Relaxed surfaces of TiWRe2 (Fm-3m)

Miller indices refer to the conventional cell with roughly a = 6.2 Å. A slab's termination, or an adsorbate's site, needn't be the most stable one. Unless it was free, the lattice is the bulk crystal's, which may come from another functional.

A (110) slab (14 Re, 7 Ti and 7 W atoms), relaxed in r2SCAN:
28
Lattice="4.4067 0 0 0 6.232 0 0 0 27.9601" pbc="T T F"
Ti 0 0 7.302
Re 2.203 1.587 7.473
W 0 3.116 7.484
Re 2.203 4.645 7.473
W 2.203 0 9.541
Re 0 1.549 9.579
Ti 2.203 3.116 9.575
Re 0 4.683 9.579
Ti 0 0 11.779
Re 2.203 1.56 11.779
W 0 3.116 11.784
Re 2.203 4.673 11.779
W 2.203 0 13.98
Re 0 1.557 13.98
Ti 2.203 3.116 13.98
Re 0 4.675 13.98
Ti 0 0 16.181
Re 2.203 1.56 16.181
W 0 3.116 16.176
Re 2.203 4.673 16.181
W 2.203 0 18.419
Re 0 1.549 18.381
Ti 2.203 3.116 18.385
Re 0 4.683 18.381
Re 2.203 1.587 20.487
W 0 3.116 20.476
Re 2.203 4.645 20.487
Ti 0 0 20.658

A (111) slab (8 Re, 4 Ti and 4 W atoms), relaxed in r2SCAN with the first 6 atoms held:
16
Lattice="4.4067 0 0 -2.2033 3.8163 0 0 0 28.2327" pbc="T T F"
Re 2.203 1.272 11.868
W 0 0 12.767
Re 0 2.544 13.667
Ti 2.203 1.272 14.566
Re 0 0 15.466
W 0 2.544 16.365
Ti 0 0 7.512
Re 0 2.544 8.392
W 2.203 1.272 9.122
Re 0 0 10.083
Ti 0 2.544 10.956
Re 2.203 1.272 17.289
Ti 0 0 18.171
Re 0 2.544 19.184
W 2.203 1.272 19.89
Re 0 0 20.597

A (331) slab (32 Re, 16 Ti and 16 W atoms), relaxed in r2SCAN:
64
Lattice="4.4067 0 0 0 19.2084 0 0 0 26.1778" pbc="T T F"
Ti 0 19.146 7.497
Re 0 7.959 7.934
Re 2.203 17.663 7.9
W 0 16.169 8.224
W 2.203 6.546 8.264
Re 2.203 14.707 8.535
Re 0 5.044 8.562
Ti 2.203 3.507 8.703
Ti 0 13.114 8.75
Re 0 1.983 9.204
Re 2.203 11.593 9.245
W 2.203 0.535 9.474
W 0 10.097 9.539
Re 2.203 8.622 9.829
Re 0 18.196 9.895
Ti 0 7.076 10.233
Ti 2.203 16.69 10.245
Re 2.203 5.553 10.6
Re 0 15.152 10.6
W 0 4.035 10.925
W 2.203 13.643 10.904
Re 2.203 2.565 11.29
Re 0 12.154 11.294
Ti 2.203 10.641 11.635
Ti 0 1.025 11.651
Re 0 9.114 12.008
Re 2.203 18.718 12.01
W 2.203 7.594 12.371
W 0 17.193 12.396
Re 0 6.073 12.735
Re 2.203 15.674 12.73
Ti 2.203 4.558 13.11
Ti 0 14.145 13.068
Re 0 3.029 13.448
Re 2.203 12.63 13.442
W 2.203 1.51 13.782
W 0 11.109 13.807
Re 2.203 9.589 14.17
Re 0 19.193 14.167
Ti 0 8.062 14.543
Ti 2.203 17.678 14.527
Re 2.203 6.549 14.884
Re 0 16.138 14.888
W 0 5.06 15.274
W 2.203 14.668 15.253
Re 2.203 3.551 15.577
Re 0 13.15 15.578
Ti 0 2.013 15.932
Ti 2.203 11.627 15.945
Re 2.203 0.507 16.283
Re 0 10.08 16.349
W 2.203 8.606 16.638
W 0 18.168 16.704
Re 0 7.11 16.933
Re 2.203 16.72 16.974
Ti 2.203 5.589 17.427
Ti 0 15.196 17.475
Re 0 3.996 17.642
Re 2.203 13.659 17.615
W 0 12.157 17.913
W 2.203 2.534 17.954
Re 2.203 10.744 18.244
Re 0 1.04 18.278
Ti 2.203 18.765 18.681

A (221) slab (20 Re, 10 Ti and 10 W atoms), relaxed in r2SCAN:
40
Lattice="4.4067 0 0 0 13.2201 0 0 0 25.1267" pbc="T T F"
Re 2.203 4.266 7.614
Ti 2.203 9.501 8.026
W 0 2.9 8.09
Re 2.203 1.452 8.544
Re 0 8.034 8.546
Ti 0 13.172 8.847
W 2.203 6.565 8.98
Re 0 5.154 9.399
Re 2.203 11.723 9.486
W 0 10.31 9.884
Ti 2.203 3.652 9.988
Re 0 2.194 10.521
Re 2.203 8.824 10.479
W 2.203 0.72 11.012
Ti 0 7.375 10.975
Re 2.203 5.878 11.519
Re 0 12.518 11.503
Ti 2.203 11.02 11.993
W 0 4.41 12.051
Re 0 9.56 12.532
Re 2.203 2.926 12.595
Ti 0 1.466 13.133
W 2.203 8.075 13.076
Re 0 6.608 13.608
Re 2.203 13.188 13.624
W 0 11.765 14.115
Ti 2.203 5.111 14.152
Re 0 3.661 14.648
Re 2.203 10.292 14.606
Ti 0 8.834 15.138
W 2.203 2.176 15.243
Re 0 0.762 15.64
Re 2.203 7.332 15.727
W 0 5.921 16.147
Ti 2.203 12.534 16.28
Re 2.203 4.452 16.581
Re 0 11.034 16.583
W 2.203 9.585 17.037
Ti 0 2.985 17.101
Re 0 8.219 17.512

A (211) slab (18 Re, 9 Ti and 9 W atoms), relaxed in r2SCAN:
36
Lattice="4.4067 0 0 0 10.7942 0 0 0 24.9168" pbc="T T F"
Ti 0 0.092 7.435
Re 0 8.12 7.537
Re 0 2.778 7.581
W 0 5.464 7.558
W 2.203 1.793 8.639
Re 2.203 4.526 8.616
Ti 2.203 7.211 8.574
Re 2.203 9.93 8.637
Re 0 0.868 9.924
Ti 0 3.563 9.918
Re 0 6.281 9.917
W 0 8.98 9.882
Re 2.203 2.681 11.18
W 2.203 5.384 11.179
Re 2.203 8.079 11.169
Ti 2.203 10.778 11.175
W 0 1.799 12.458
Re 0 4.497 12.457
Ti 0 7.196 12.458
Re 0 9.896 12.46
Re 2.203 0.917 13.737
Ti 2.203 3.615 13.742
Re 2.203 6.313 13.748
W 2.203 9.008 13.738
Ti 0 0.035 14.999
Re 0 2.73 14.993
W 0 5.412 15.035
Re 0 8.112 15
W 2.203 1.805 16.278
Re 2.203 4.463 16.28
Ti 2.203 7.181 16.343
Re 2.203 9.867 16.301
Re 0 0.82 17.336
Re 0 6.272 17.38
W 0 8.928 17.359
Ti 0 3.506 17.482
